Relaxed crystal structures

Ta3S4 (P-6m2), no spin, relaxed in r2SCAN:
{"group": "P-6m2", "cell": {"a": 6.559, "c": 3.198}, "sites": [["Ta", "3j", 0.4878, 0.5122, 0], ["S", "3k", 0.1542, 0.8458, 0.5], ["S", "1f", "2/3", "1/3", 0.5]]}

LiCd (P-6m2), relaxed in r2SCAN:
{"group": "P-6m2", "cell": {"a": 3.04, "c": 4.812}, "sites": [["Li", "1a", 0, 0, 0], ["Cd", "1d", "1/3", "2/3", 0.5]]}

RuSi (P-6m2), no spin, relaxed in r2SCAN:
{"group": "P-6m2", "cell": {"a": 3.353, "c": 2.895}, "sites": [["Ru", "1a", 0, 0, 0], ["Si", "1d", "1/3", "2/3", 0.5]]}

HfP (P-6m2), relaxed in PBEsol:
{"group": "P-6m2", "cell": {"a": 3.495, "c": 3.375}, "sites": [["Hf", "1a", 0, 0, 0], ["P", "1d", "1/3", "2/3", 0.5]]}
